Relaxed structures from a DFT study of these cases:
- Sn on In's site near the interface of amorphous HfO2 on amorphous In2O3
- Sn on In's site with added H near the interface of amorphous HfO2 on amorphous In2O3

They can include metastable forms and reference structures, such as a clean host or a free molecule. Learned potentials proposed many of the starting structures, and made any amorphous part.

A periodic cell (Hf40In51O158Sn, charge +3), relaxed in r2SCAN:
250
Lattice="11 0 0 0 11 0 0 0 26.2338" pbc="T T T"
O 7.779 3.699 0.008
O 10.87 9.508 0.011
Hf 7.715 8.124 0.241
Hf 5.768 5.368 0.346
O 9.547 7.153 0.265
O 5.803 9.399 0.341
O 10.994 4.588 0.466
In 1.879 5.647 0.493
O 4.026 6.312 0.486
In 9.807 0.239 0.647
O 1.051 0.852 0.573
O 7.718 0.905 0.754
O 2.733 3.655 0.998
O 2.741 9.718 1.087
In 4.119 8.208 1.266
In 5.735 0.284 1.439
In 0.773 2.896 1.403
O 3.807 1.261 1.626
O 6.718 6.988 1.624
O 8.673 9.361 1.676
In 10.815 8.298 1.848
O 9.915 1.987 1.927
O 1.671 7.244 2.003
In 7.929 2.836 2.067
O 5.663 4.508 2.139
In 2.139 0.159 2.462
O 6.141 1.942 2.703
In 4.251 3.024 2.737
O 1.069 4.771 2.938
O 0.262 10.144 3.064
O 8.266 4.631 3.204
O 1.39 1.955 3.3
O 4.355 7.452 3.295
In 7.551 9.188 3.367
O 5.681 10.173 3.365
In 6.465 5.95 3.455
In 10.19 5.334 3.592
In 2.441 6.395 3.743
O 10.111 7.451 3.708
In 10.345 1.444 3.957
O 8.312 1.935 4.135
O 3.585 4.484 4.2
O 7.2 7.57 4.536
O 2.759 10.542 4.527
In 6.412 0.935 4.633
O 4.41 1.969 4.714
In 1.656 3.585 4.66
O 10.493 3.452 4.844
In 4.298 9.013 4.757
In 0.855 9.534 5.002
O 7.948 10.375 5.03
O 2.317 8.006 5.224
In 8.29 3.652 5.385
O 6.413 5.024 5.404
O 1.416 5.564 5.597
In 9.01 7.557 5.617
O 10.823 0.448 5.714
O 9.264 5.533 5.701
In 4.845 3.681 5.881
In 3.276 0.838 6.171
O 6.761 2.432 6.253
O 1.928 2.536 6.446
O 5.204 10.752 6.368
O 10.427 8.869 6.479
O 4.693 7.931 6.551
In 9.096 10.566 6.694
In 10.869 4.88 6.916
In 6.087 6.393 7.02
In 2.731 6.707 6.973
O 7.566 7.984 7.256
O 4.311 5.182 7.354
In 0.427 1.596 7.546
O 4.279 2.298 7.548
O 9.79 3.105 7.513
O 2.023 10.868 7.693
In 6.104 1.337 7.902
In 5.766 9.345 7.925
O 1.655 4.957 8.163
O 10.262 6.42 8.227
O 7.535 10.772 8.205
O 10.272 0.072 8.407
O 7.43 5.381 8.547
In 3.042 3.569 8.598
O 1.836 7.664 8.575
In 0.581 9.289 8.551
In 8.54 7.235 8.932
O 5.466 7.656 9.14
O 4.912 0.082 9.345
In 8.809 3.566 9.328
O 1.562 2.145 9.393
O 6.744 2.618 9.463
In 2.776 0.336 9.687
In 0.804 6.058 9.681
O 9.775 8.828 9.698
In 6.115 4.707 9.97
In 8.817 10.855 9.97
O 10.453 4.478 10.191
O 4.284 3.857 10.299
O 1.468 9.939 10.463
O 9.419 1.844 10.591
O 7.086 9.183 10.628
In 5.332 1.714 10.893
O 7.697 7.819 10.917
In 0.398 2.834 11.09
Sn 5.414 7.904 11.115
O 7.78 4.279 11.279
O 3.494 7.305 11.32
O 0.497 7.108 11.444
O 3.454 1.246 11.487
O 1.751 4.636 11.534
O 5.783 5.979 11.661
In 9.728 8.276 11.785
In 1.954 8.582 11.936
O 6.854 1.007 12.049
In 3.694 5.256 12.02
O 9 10.279 12.014
In 8.311 2.543 12.346
O 0.838 1.544 12.795
In 0.162 5.469 12.836
O 10.183 3.657 12.89
In 7.603 5.575 12.937
O 5.71 8.707 12.957
O 4.516 3.588 13.125
O 9.327 6.712 13.144
In 2.874 2.308 13.203
In 7.143 10.245 13.213
O 0.16 8.994 13.294
In 10.366 10.92 13.448
O 3.098 9.057 13.583
O 9.177 1.561 13.999
O 7.201 3.576 14.087
O 3.867 6.032 14.101
O 1.567 3.881 14.203
O 3.586 1.009 14.64
Hf 0.044 2.634 14.612
O 6.481 6.091 14.574
O 8.774 9.383 14.591
O 0.64 6.388 14.682
Hf 4.481 8.056 14.72
Hf 5.308 4.311 14.877
In 2.206 10.435 14.861
O 6.832 0.38 15.039
O 0.439 0.529 15.18
Hf 10.415 8.046 15.167
Hf 2.323 5.514 15.497
Hf 7.898 2.234 15.596
O 9.609 3.643 15.632
O 6.213 8.511 15.649
O 1.176 8.809 15.711
O 3.526 3.882 15.909
O 3.841 9.731 16.092
Hf 4.878 0.625 16.207
O 5.862 2.63 16.192
O 9.1 6.528 16.158
O 3.312 7.182 16.265
Hf 7.081 6.882 16.467
Hf 8.036 10.079 16.451
O 9.082 0.849 16.564
O 0.845 2.476 16.595
O 5.653 5.375 16.746
O 9.961 9.286 16.866
Hf 9.334 4.762 17.279
O 1.678 5.077 17.34
Hf 0.05 0.812 17.43
Hf 2.266 8.532 17.4
O 6.258 10.775 17.447
O 7.989 3.248 17.458
O 3.608 1.186 17.611
Hf 2.522 3.147 17.667
O 7.702 8.409 17.697
O 1.446 10.411 17.868
Hf 6.218 4.014 18.046
O 0.633 7.495 18.075
O 7.63 5.649 18.242
O 4.369 3.448 18.542
O 10.558 4.488 18.766
O 8.493 10.37 18.805
O 1.454 1.7 18.945
Hf 9.957 8.655 18.863
O 10.027 1.61 19.037
Hf 6.559 9.711 19.118
O 3.159 9.099 19.173
Hf 2.895 0.183 19.389
Hf 1.163 5.856 19.351
O 5.803 7.885 19.351
O 3.086 6.359 19.485
O 2.099 3.931 19.619
O 8.986 7.284 19.888
O 4.953 10.766 19.89
Hf 0.193 2.967 20.143
O 6.097 4.496 20.082
Hf 7.109 6.44 20.23
O 10.506 9.97 20.261
Hf 8.918 0.616 20.441
Hf 4.073 3.673 20.529
Hf 3.994 7.706 20.483
O 7.189 1.825 20.595
O 0.429 7.481 20.574
O 3.636 1.717 20.786
O 7.18 10.26 21.053
O 0.257 4.94 21.163
O 1.916 10.774 21.21
O 8.417 5.155 21.254
O 9.559 2.508 21.361
Hf 5.615 0.795 21.54
O 5.442 6.694 21.47
Hf 0.833 9.123 21.732
Hf 7.439 3.516 21.845
Hf 9.873 6.556 21.839
O 1.07 2.494 21.984
O 3.179 4.742 21.957
O 7.778 7.591 22.015
O 2.747 8.107 22.005
O 5.356 2.868 22.141
O 9.306 0.147 22.39
O 9.994 8.543 22.628
O 4.249 10.939 22.735
Hf 2.463 1.094 22.82
Hf 8.04 9.575 22.903
Hf 1.306 4.463 23.003
O 0.686 6.5 23.137
O 6.429 4.829 23.162
Hf 10.214 1.811 23.307
Hf 6.409 6.85 23.37
O 6.776 0.362 23.532
O 8.19 2.824 23.543
Hf 4.419 4.419 23.614
O 6.141 8.879 23.631
O 0.805 0.624 23.837
O 2.986 2.843 23.803
O 1.141 9.065 23.818
O 9.28 6.276 23.897
O 4.494 6.474 23.884
O 10.76 3.678 24.021
Hf 2.59 7.334 23.973
O 2.483 5.235 24.505
Hf 5.008 10.319 24.543
Hf 10.466 7.886 24.681
O 8.579 9.014 24.804
O 3.139 0.463 24.857
O 3.503 8.918 24.943
O 9.34 1.166 25.048
Hf 7.405 1.792 25.111
In 9.423 4.775 25.364
O 6.887 6.588 25.364
O 5.034 3.839 25.467
Hf 1.747 10.156 25.531
O 5.487 1.084 25.633
O 1.266 7.345 25.592
In 3.577 2.246 25.886

A periodic cell (Hf40In51O158Sn, charge +2, net moment 1 μB), relaxed in r2SCAN:
250
Lattice="11 0 0 0 11 0 0 0 26.2338" pbc="T T T"
O 10.916 9.498 0.025
Hf 5.428 5.439 0.178
O 9.545 7.174 0.284
Hf 7.762 8.19 0.259
O 5.853 9.48 0.276
O 10.989 4.571 0.459
In 9.844 0.224 0.64
O 1.123 0.858 0.559
O 3.836 6.495 0.59
In 1.76 5.733 0.717
O 7.752 0.882 0.769
O 2.758 3.707 1
O 2.814 9.713 1.119
In 5.769 0.357 1.429
In 0.81 2.893 1.388
In 4.345 8.336 1.425
O 3.837 1.312 1.636
O 8.71 9.396 1.725
O 9.956 1.967 1.9
O 6.647 7.463 1.901
In 10.711 8.394 1.942
In 7.987 2.829 2.016
O 5.613 4.656 1.989
O 1.475 7.326 2.156
In 2.167 0.184 2.457
O 6.163 2.043 2.698
In 4.274 3.103 2.743
O 8.404 4.737 2.814
O 1.115 4.829 2.935
O 0.236 10.25 3.115
O 1.421 1.999 3.293
In 6.698 5.848 3.319
O 5.667 10.192 3.287
O 4.222 7.581 3.397
In 7.44 9.021 3.368
In 10.205 5.332 3.606
O 9.966 7.462 3.741
In 2.403 6.506 3.833
In 10.359 1.438 3.921
O 8.323 1.996 4.155
O 3.616 4.51 4.259
O 2.707 10.629 4.525
In 6.424 0.917 4.625
O 4.425 1.978 4.727
In 1.679 3.625 4.675
O 7.164 7.402 4.686
O 10.521 3.456 4.8
In 4.24 9.115 4.834
O 7.935 10.318 4.965
In 0.85 9.659 5.072
O 6.544 4.798 5.236
O 2.274 8.108 5.351
In 8.404 3.496 5.647
O 1.42 5.614 5.623
O 10.747 0.522 5.738
O 9.267 5.506 5.679
In 9.114 7.56 5.698
In 4.923 3.633 5.926
In 3.268 0.868 6.193
O 5.132 10.633 6.219
O 6.767 2.273 6.35
O 1.905 2.611 6.505
In 6.301 6.459 6.55
O 4.705 7.862 6.547
O 10.447 8.951 6.516
In 9.016 10.574 6.692
In 10.862 4.966 6.986
In 2.763 6.77 7.037
O 7.631 8.063 7.246
O 4.55 5.224 7.371
O 9.698 3.195 7.503
In 0.364 1.626 7.554
O 4.246 2.251 7.601
O 1.98 10.941 7.688
In 5.767 9.269 7.862
In 6.062 1.323 8.101
O 1.707 5.063 8.167
O 10.225 6.554 8.219
O 7.491 10.767 8.208
O 10.197 0.129 8.404
O 7.478 5.409 8.369
In 2.922 3.506 8.581
O 1.811 7.736 8.611
In 0.515 9.35 8.598
In 8.442 7.262 9.034
O 4.805 10.769 9.08
O 5.687 7.547 9.157
O 1.48 2.164 9.4
O 6.582 2.851 9.38
In 8.589 3.704 9.391
In 5.688 5.325 9.39
In 2.831 0.388 9.705
In 0.764 6.114 9.702
O 9.656 8.936 9.742
In 8.749 10.939 9.998
O 10.389 4.505 10.106
O 4.154 4.186 10.163
O 1.448 10.059 10.447
O 9.332 1.919 10.587
O 6.258 9.914 10.711
In 0.315 2.874 11.077
O 7.784 7.442 11.075
Sn 5.53 8.04 11.122
In 5.411 2.654 11.175
O 3.532 7.513 11.239
O 3.654 1.507 11.279
O 7.609 4.278 11.33
O 0.42 7.204 11.422
O 1.7 4.789 11.5
O 5.648 6.027 11.511
In 9.599 8.313 11.83
In 1.908 8.661 11.887
In 3.635 5.461 11.979
O 6.744 1.39 12.08
O 8.725 10.292 12.054
In 8.357 2.69 12.431
In 7.568 5.916 12.619
O 0.91 1.621 12.75
O 10.229 3.704 12.888
In 0.163 5.543 12.852
In 6.725 10.521 12.919
O 4.543 3.645 12.973
In 2.901 2.291 13.114
O 5.771 8.646 13.072
O 9.417 6.773 13.316
O 0.141 9.06 13.26
O 3.097 9.071 13.539
In 10.056 10.771 13.665
O 9.217 1.597 14.009
O 3.938 6.043 14.092
O 7.145 3.389 14.185
O 1.629 3.875 14.189
O 6.654 5.969 14.486
O 3.628 0.977 14.56
Hf 0.106 2.608 14.57
O 0.75 6.368 14.689
Hf 4.467 8.078 14.726
O 8.837 9.246 14.666
Hf 5.41 4.274 14.809
In 2.176 10.422 14.793
O 6.827 0.302 14.981
O 0.426 0.5 15.142
Hf 10.438 7.943 15.176
Hf 2.405 5.454 15.492
Hf 7.91 2.163 15.639
O 9.648 3.572 15.661
O 6.193 8.391 15.711
O 1.188 8.785 15.701
O 3.598 3.815 15.865
O 3.828 9.716 16.055
Hf 4.891 0.598 16.177
O 9.2 6.467 16.22
O 5.885 2.544 16.276
O 3.339 7.148 16.282
Hf 7.14 6.787 16.396
Hf 8.031 9.971 16.424
O 9.095 0.728 16.537
O 0.894 2.407 16.567
O 5.715 5.302 16.66
O 10 9.249 16.909
Hf 9.369 4.689 17.296
O 1.751 5.023 17.342
Hf 0.071 0.74 17.394
Hf 2.277 8.499 17.382
O 6.25 10.686 17.407
O 8.025 3.172 17.504
O 3.625 1.133 17.599
Hf 2.554 3.08 17.637
O 7.729 8.317 17.7
O 1.488 10.37 17.864
Hf 6.24 3.957 18.016
O 0.678 7.444 18.116
O 7.632 5.589 18.227
O 4.387 3.417 18.523
O 10.611 4.424 18.771
O 8.48 10.299 18.809
O 1.476 1.637 18.932
Hf 9.95 8.586 18.851
O 10.053 1.53 19.008
Hf 6.557 9.642 19.093
O 3.166 8.998 19.205
Hf 2.908 0.11 19.378
Hf 1.212 5.794 19.369
O 5.823 7.815 19.424
O 2.119 3.852 19.611
O 3.153 6.231 19.581
O 9.031 7.172 19.89
O 4.964 10.716 19.857
Hf 0.225 2.894 20.126
O 6.113 4.449 20.075
Hf 7.125 6.375 20.243
O 10.516 9.882 20.259
Hf 8.931 0.55 20.413
Hf 4.077 3.626 20.499
O 7.201 1.756 20.57
O 0.487 7.396 20.64
Hf 4.027 7.618 20.555
O 3.65 1.661 20.771
O 7.171 10.191 21.041
O 0.293 4.882 21.171
O 1.94 10.694 21.209
O 9.58 2.443 21.323
O 8.429 5.094 21.285
Hf 5.62 0.731 21.514
O 5.482 6.619 21.592
Hf 7.459 3.437 21.822
Hf 9.883 6.502 21.85
Hf 0.856 9.054 21.756
O 3.194 4.684 21.948
O 1.08 2.425 21.985
O 7.811 7.549 21.999
O 5.371 2.818 22.119
O 2.775 7.978 22.088
O 9.317 0.084 22.361
O 10.015 8.493 22.651
O 4.266 10.869 22.714
Hf 2.485 1.029 22.815
Hf 8.039 9.525 22.886
Hf 1.308 4.41 23.018
O 6.495 4.722 23.221
Hf 10.236 1.735 23.277
O 0.564 6.396 23.252
O 6.78 0.265 23.5
O 8.216 2.689 23.479
Hf 6.597 6.729 23.462
Hf 4.444 4.35 23.559
O 6.191 8.76 23.681
O 0.83 0.538 23.813
O 2.989 2.786 23.8
O 1.175 8.975 23.848
O 9.089 6.266 23.919
O 10.749 3.612 24.014
O 4.663 6.338 24.147
Hf 2.656 7.266 24.07
O 2.531 5.198 24.445
Hf 5.061 10.273 24.536
Hf 10.48 7.846 24.706
O 8.608 9.02 24.816
O 3.172 0.407 24.851
O 3.55 8.879 24.944
O 9.375 1.067 25.018
Hf 7.451 1.735 25.1
In 9.422 4.724 25.343
O 4.976 3.783 25.449
O 5.514 1.082 25.597
O 6.88 6.565 25.581
O 1.284 7.305 25.626
Hf 1.809 10.083 25.556
In 3.542 2.206 25.89
O 7.883 3.53 26.143

A periodic cell (Hf40In51O158Sn, charge +2, net moment 1 μB), relaxed in r2SCAN:
250
Lattice="11 0 0 0 11 0 0 0 26.2338" pbc="T T T"
O 10.869 9.502 0
Hf 7.713 8.12 0.243
Hf 5.755 5.378 0.347
O 9.544 7.143 0.256
O 5.798 9.394 0.325
O 10.994 4.587 0.458
In 1.876 5.648 0.509
O 4.019 6.324 0.476
In 9.808 0.234 0.649
O 1.049 0.851 0.561
O 7.719 0.894 0.746
O 2.732 3.656 0.987
O 2.742 9.727 1.072
In 4.108 8.21 1.287
In 5.736 0.28 1.435
In 0.772 2.895 1.398
O 3.807 1.262 1.616
O 6.711 6.982 1.611
O 8.675 9.357 1.663
In 10.822 8.301 1.85
O 9.913 1.986 1.916
O 1.692 7.261 2.001
In 7.93 2.844 2.069
O 5.659 4.514 2.133
In 2.141 0.161 2.458
O 6.142 1.946 2.686
In 4.252 3.025 2.737
O 1.075 4.785 2.923
O 0.26 10.149 3.051
O 8.266 4.646 3.186
O 1.389 1.961 3.286
O 4.365 7.456 3.301
O 5.686 10.175 3.346
In 7.564 9.204 3.369
In 6.464 5.956 3.457
In 10.19 5.338 3.587
O 10.117 7.455 3.698
In 2.445 6.405 3.753
In 10.34 1.449 3.953
O 8.309 1.954 4.124
O 3.587 4.489 4.194
O 7.209 7.578 4.524
O 2.76 10.549 4.509
In 6.411 0.942 4.628
O 4.414 1.973 4.704
In 1.658 3.591 4.652
O 10.496 3.456 4.824
In 4.309 9.024 4.771
In 0.858 9.546 5
O 7.955 10.4 5.019
O 2.322 8.017 5.225
In 8.294 3.657 5.396
O 6.418 5.026 5.402
O 1.421 5.569 5.592
In 9.014 7.561 5.62
O 10.823 0.455 5.706
O 9.273 5.537 5.688
In 4.847 3.682 5.88
In 3.279 0.839 6.166
O 6.763 2.432 6.251
O 5.196 10.735 6.342
O 1.935 2.54 6.433
O 10.432 8.876 6.477
O 4.69 7.921 6.56
In 9.095 10.569 6.696
In 10.875 4.892 6.913
In 6.09 6.387 7.031
In 2.738 6.713 6.976
O 7.566 7.989 7.249
O 4.31 5.174 7.358
In 0.432 1.605 7.54
O 4.285 2.292 7.545
O 9.794 3.117 7.502
O 2.024 10.873 7.687
In 6.114 1.342 7.908
In 5.758 9.345 7.927
O 1.655 4.961 8.166
O 10.257 6.431 8.221
O 7.534 10.769 8.211
O 10.276 0.085 8.405
In 0.582 9.298 8.542
In 3.054 3.576 8.598
O 7.444 5.38 8.554
O 1.842 7.673 8.581
In 8.532 7.248 8.934
O 5.5 7.648 9.154
O 4.912 0.078 9.342
In 8.815 3.584 9.322
O 1.567 2.153 9.392
O 6.751 2.625 9.472
In 2.776 0.341 9.684
In 0.797 6.075 9.672
O 9.773 8.835 9.698
In 6.121 4.714 9.98
In 8.824 10.87 9.967
O 10.455 4.497 10.205
O 4.286 3.863 10.31
O 1.458 9.951 10.467
O 9.427 1.86 10.597
O 7.09 9.18 10.687
In 5.333 1.708 10.888
O 7.708 7.815 10.951
In 0.402 2.842 11.084
Sn 5.412 7.906 11.129
O 7.787 4.293 11.294
O 3.492 7.301 11.327
O 0.504 7.111 11.449
O 3.456 1.236 11.499
O 1.755 4.621 11.563
O 5.785 5.983 11.683
In 9.738 8.284 11.781
In 1.96 8.591 11.927
In 3.698 5.254 12.021
O 9.012 10.289 12.014
O 6.854 1.008 12.06
In 8.31 2.549 12.346
O 0.835 1.55 12.799
In 0.164 5.472 12.832
O 10.181 3.664 12.906
In 7.614 5.596 12.938
O 5.706 8.698 12.989
O 4.514 3.59 13.143
In 2.874 2.309 13.199
O 9.341 6.733 13.17
In 7.148 10.239 13.203
O 0.161 9.002 13.302
In 10.384 10.94 13.424
O 3.091 9.051 13.592
O 9.174 1.563 14.003
O 7.198 3.575 14.1
O 3.88 6.032 14.118
O 1.571 3.876 14.223
O 3.577 1.012 14.65
Hf 0.043 2.638 14.615
O 6.504 6.088 14.593
O 8.753 9.368 14.596
O 0.645 6.387 14.685
Hf 4.478 8.06 14.731
Hf 5.312 4.315 14.88
In 2.2 10.432 14.864
O 6.827 0.378 15.045
O 0.434 0.528 15.183
Hf 10.411 8.043 15.151
Hf 2.324 5.511 15.5
Hf 7.893 2.233 15.594
O 9.609 3.642 15.641
O 6.202 8.502 15.688
O 1.171 8.802 15.714
O 3.53 3.883 15.923
O 3.837 9.731 16.094
Hf 4.875 0.624 16.204
O 5.859 2.628 16.202
O 9.107 6.529 16.172
O 3.304 7.181 16.277
Hf 8.033 10.08 16.446
Hf 7.082 6.878 16.477
O 9.077 0.849 16.566
O 0.841 2.47 16.604
O 5.649 5.377 16.757
O 9.968 9.309 16.857
Hf 9.335 4.759 17.283
O 1.671 5.074 17.343
Hf 0.045 0.801 17.424
Hf 2.252 8.525 17.403
O 6.25 10.764 17.448
O 7.987 3.247 17.461
O 3.612 1.184 17.617
Hf 2.52 3.144 17.666
O 7.737 8.406 17.71
O 1.454 10.413 17.861
Hf 6.215 4.009 18.046
O 0.617 7.494 18.084
O 7.629 5.644 18.248
O 4.368 3.442 18.548
O 10.556 4.481 18.772
Hf 9.924 8.651 18.839
O 8.484 10.379 18.803
O 1.455 1.694 18.949
O 10.027 1.603 19.036
Hf 6.555 9.707 19.117
O 3.153 9.095 19.174
O 5.805 7.876 19.337
Hf 2.894 0.178 19.385
Hf 1.158 5.85 19.355
O 3.082 6.359 19.48
O 2.099 3.926 19.62
O 8.99 7.269 19.889
O 4.952 10.755 19.896
Hf 0.195 2.958 20.142
O 6.096 4.489 20.085
Hf 7.109 6.433 20.231
O 10.498 9.951 20.245
Hf 8.917 0.612 20.438
Hf 4.073 3.662 20.532
Hf 3.992 7.704 20.479
O 7.187 1.817 20.592
O 0.439 7.46 20.59
O 3.633 1.709 20.79
O 7.181 10.252 21.051
O 0.256 4.928 21.166
O 1.909 10.768 21.207
O 8.417 5.146 21.252
O 9.558 2.5 21.358
Hf 5.618 0.783 21.548
O 5.441 6.696 21.465
Hf 0.828 9.114 21.725
Hf 7.437 3.508 21.842
Hf 9.874 6.545 21.838
O 1.069 2.485 21.983
O 3.179 4.738 21.954
O 7.777 7.584 22.011
O 2.747 8.1 22.003
O 5.357 2.856 22.143
O 9.311 0.137 22.384
O 9.993 8.534 22.623
O 4.246 10.928 22.731
Hf 2.464 1.086 22.816
Hf 8.041 9.567 22.9
Hf 1.307 4.453 23.006
O 0.683 6.488 23.143
O 6.426 4.825 23.151
Hf 10.212 1.804 23.306
Hf 6.41 6.846 23.369
O 6.773 0.354 23.521
O 8.189 2.813 23.537
Hf 4.418 4.416 23.614
O 6.138 8.874 23.621
O 0.805 0.617 23.834
O 2.984 2.839 23.797
O 1.137 9.057 23.811
O 9.275 6.268 23.89
O 4.495 6.471 23.88
O 10.758 3.671 24.02
Hf 2.587 7.327 23.973
O 2.487 5.229 24.501
Hf 5.007 10.309 24.546
Hf 10.464 7.879 24.679
O 3.141 0.462 24.849
O 8.575 9.005 24.797
O 3.497 8.918 24.929
O 9.34 1.153 25.041
Hf 7.406 1.789 25.115
In 9.421 4.777 25.365
O 6.89 6.58 25.356
O 5.036 3.838 25.464
Hf 1.743 10.158 25.523
O 5.489 1.081 25.623
O 1.264 7.336 25.59
In 3.579 2.243 25.884
O 7.787 3.684 26.231

A periodic cell (Hf40In51O158Sn, charge +3), relaxed in r2SCAN:
250
Lattice="11 0 0 0 11 0 0 0 26.2338" pbc="T T T"
O 10.916 9.514 0.037
Hf 5.424 5.46 0.138
O 9.542 7.197 0.296
Hf 7.767 8.215 0.269
O 5.849 9.496 0.294
O 10.979 4.576 0.484
In 9.831 0.235 0.641
O 1.123 0.867 0.564
O 3.825 6.494 0.595
In 1.751 5.739 0.721
O 7.741 0.912 0.784
O 2.763 3.71 0.983
O 2.808 9.731 1.129
In 5.771 0.368 1.441
In 0.814 2.884 1.369
In 4.327 8.344 1.397
O 3.844 1.321 1.634
O 8.72 9.431 1.747
O 9.954 1.975 1.909
O 6.671 7.507 1.926
In 7.984 2.844 2.002
O 5.65 4.686 1.956
In 10.713 8.42 1.955
O 1.472 7.349 2.144
In 2.18 0.191 2.473
O 6.154 2.076 2.728
In 4.28 3.145 2.651
O 8.434 4.732 2.813
O 1.157 4.846 2.944
O 0.248 10.271 3.151
O 1.436 2.01 3.285
In 6.745 5.872 3.289
O 5.685 10.222 3.33
O 4.214 7.585 3.376
In 7.447 9.036 3.389
In 10.234 5.324 3.595
O 9.988 7.449 3.737
In 2.387 6.539 3.822
In 10.375 1.437 3.913
O 8.334 1.998 4.183
O 3.661 4.467 4.205
O 2.747 10.624 4.531
In 6.447 0.928 4.622
In 1.721 3.612 4.672
O 7.192 7.403 4.702
O 4.456 1.907 4.838
O 10.568 3.454 4.817
In 4.251 9.074 4.84
O 7.909 10.324 5.027
In 0.882 9.703 5.114
O 6.61 4.79 5.196
O 2.281 8.119 5.368
O 1.477 5.599 5.615
O 10.757 0.558 5.747
In 8.441 3.491 5.658
O 9.296 5.505 5.682
In 9.149 7.562 5.688
In 4.963 3.658 5.79
In 3.294 0.798 6.252
O 5.112 10.517 6.323
O 6.728 2.286 6.383
O 2.052 2.618 6.523
O 4.721 7.681 6.511
O 10.45 8.969 6.515
In 6.385 6.371 6.58
In 9.029 10.585 6.719
In 10.891 4.973 6.987
In 2.752 6.755 7.034
O 7.662 8.038 7.26
O 4.566 4.944 7.408
In 0.406 1.649 7.537
O 9.717 3.194 7.493
O 1.914 10.869 7.632
In 5.815 9.136 7.8
In 6.105 1.296 8.117
O 4.074 1.71 8.119
O 1.731 5.052 8.161
O 10.273 6.579 8.196
O 7.506 5.389 8.335
O 7.479 10.731 8.305
O 10.205 0.167 8.385
In 3.009 3.502 8.508
O 1.846 7.727 8.62
In 0.545 9.341 8.583
In 8.499 7.243 9.041
O 5.67 7.456 9.129
O 4.861 10.406 9.326
O 1.463 2.211 9.367
O 6.585 2.847 9.39
In 8.624 3.689 9.385
In 5.78 5.199 9.46
In 2.836 0.458 9.64
In 0.808 6.107 9.709
O 9.696 8.954 9.729
In 8.868 10.983 10.009
O 10.386 4.538 10.091
O 4.163 4.136 10.183
O 1.478 10.088 10.404
O 9.359 1.955 10.6
O 5.45 9.994 10.614
O 7.765 7.479 11.025
In 0.339 2.912 11.07
Sn 5.383 7.988 11.063
In 5.369 2.562 11.187
O 3.431 7.413 11.236
O 3.615 1.458 11.31
O 7.609 4.306 11.297
O 0.404 7.201 11.414
O 1.666 4.765 11.495
O 5.622 6.013 11.515
In 9.593 8.319 11.816
In 1.891 8.684 11.851
O 6.78 1.298 11.992
In 3.61 5.388 11.98
O 8.701 10.284 12.023
In 8.33 2.705 12.428
In 7.542 5.961 12.587
O 0.868 1.611 12.749
O 10.207 3.718 12.886
In 0.136 5.56 12.85
O 5.786 8.685 12.936
O 4.534 3.598 12.972
In 6.786 10.511 13.03
In 2.872 2.261 13.131
O 0.152 9.086 13.22
O 9.388 6.801 13.306
O 3.099 9.079 13.504
In 10.101 10.805 13.623
O 9.2 1.591 14.001
O 3.915 6.027 14.066
O 7.12 3.32 14.168
O 1.623 3.87 14.172
O 6.627 5.923 14.448
O 3.631 0.964 14.565
Hf 0.086 2.626 14.565
O 8.858 9.308 14.645
O 0.723 6.36 14.701
Hf 4.44 8.062 14.674
Hf 5.404 4.24 14.802
In 2.167 10.419 14.768
O 6.83 0.307 15.005
O 0.436 0.525 15.152
Hf 10.406 7.944 15.181
Hf 2.397 5.451 15.479
O 6.196 8.393 15.54
Hf 7.916 2.149 15.659
O 9.621 3.566 15.663
O 1.156 8.814 15.698
O 3.586 3.806 15.854
O 3.812 9.709 16.055
Hf 4.881 0.599 16.195
O 9.141 6.449 16.181
O 3.336 7.158 16.238
O 5.88 2.542 16.279
Hf 7.101 6.791 16.359
Hf 8.034 9.951 16.438
O 9.113 0.706 16.556
O 0.889 2.456 16.565
O 5.703 5.295 16.645
O 9.909 9.064 16.935
Hf 9.344 4.704 17.296
O 1.784 5.038 17.347
Hf 0.081 0.801 17.404
Hf 2.306 8.533 17.351
O 6.267 10.73 17.415
O 8.018 3.174 17.515
O 3.591 1.117 17.595
Hf 2.559 3.092 17.636
O 7.5 8.328 17.644
O 1.397 10.347 17.918
Hf 6.237 3.967 18.019
O 0.746 7.436 18.1
O 7.619 5.603 18.223
O 4.392 3.403 18.522
O 10.614 4.453 18.753
O 8.521 10.235 18.819
O 1.469 1.653 18.931
Hf 10.103 8.597 18.938
O 10.038 1.559 19.009
Hf 6.565 9.648 19.09
O 3.169 9.005 19.193
Hf 1.239 5.803 19.349
Hf 2.9 0.117 19.392
O 5.809 7.847 19.492
O 2.12 3.862 19.608
O 3.179 6.221 19.608
O 9.022 7.234 19.862
O 4.957 10.734 19.852
Hf 0.214 2.922 20.124
O 6.107 4.475 20.071
Hf 7.121 6.402 20.238
O 10.545 9.956 20.331
Hf 8.932 0.552 20.413
Hf 4.077 3.65 20.494
O 7.203 1.776 20.567
O 0.459 7.472 20.593
Hf 4.025 7.63 20.576
O 3.645 1.678 20.772
O 7.173 10.218 21.041
O 0.296 4.925 21.154
O 1.966 10.701 21.225
O 9.578 2.467 21.325
O 8.434 5.124 21.274
Hf 5.616 0.752 21.497
O 5.475 6.614 21.619
Hf 7.466 3.458 21.814
Hf 9.879 6.537 21.846
Hf 0.869 9.085 21.798
O 3.189 4.698 21.949
O 1.077 2.453 21.981
O 7.815 7.569 21.995
O 5.373 2.845 22.108
O 2.765 7.99 22.108
O 9.294 0.12 22.374
O 10.013 8.521 22.666
O 4.276 10.893 22.718
Hf 2.49 1.054 22.81
Hf 8.034 9.552 22.893
Hf 1.305 4.44 23.006
O 6.509 4.735 23.23
O 0.563 6.43 23.228
Hf 10.235 1.759 23.276
O 6.783 0.278 23.518
O 8.213 2.706 23.477
Hf 4.451 4.364 23.546
Hf 6.608 6.742 23.461
O 6.19 8.773 23.686
O 0.827 0.552 23.798
O 3.002 2.8 23.797
O 9.09 6.289 23.921
O 1.178 8.99 23.876
O 10.751 3.64 24.014
Hf 2.658 7.279 24.09
O 4.677 6.339 24.181
O 2.527 5.214 24.438
Hf 5.063 10.29 24.535
Hf 10.473 7.866 24.715
O 3.169 0.417 24.846
O 8.608 9.051 24.829
O 9.375 1.097 25.028
O 3.554 8.888 24.971
Hf 7.448 1.753 25.092
In 9.423 4.739 25.344
O 4.985 3.785 25.436
O 5.513 1.092 25.606
O 6.888 6.597 25.591
O 1.268 7.295 25.626
Hf 1.806 10.108 25.567
In 3.552 2.213 25.868
O 7.883 3.55 26.14
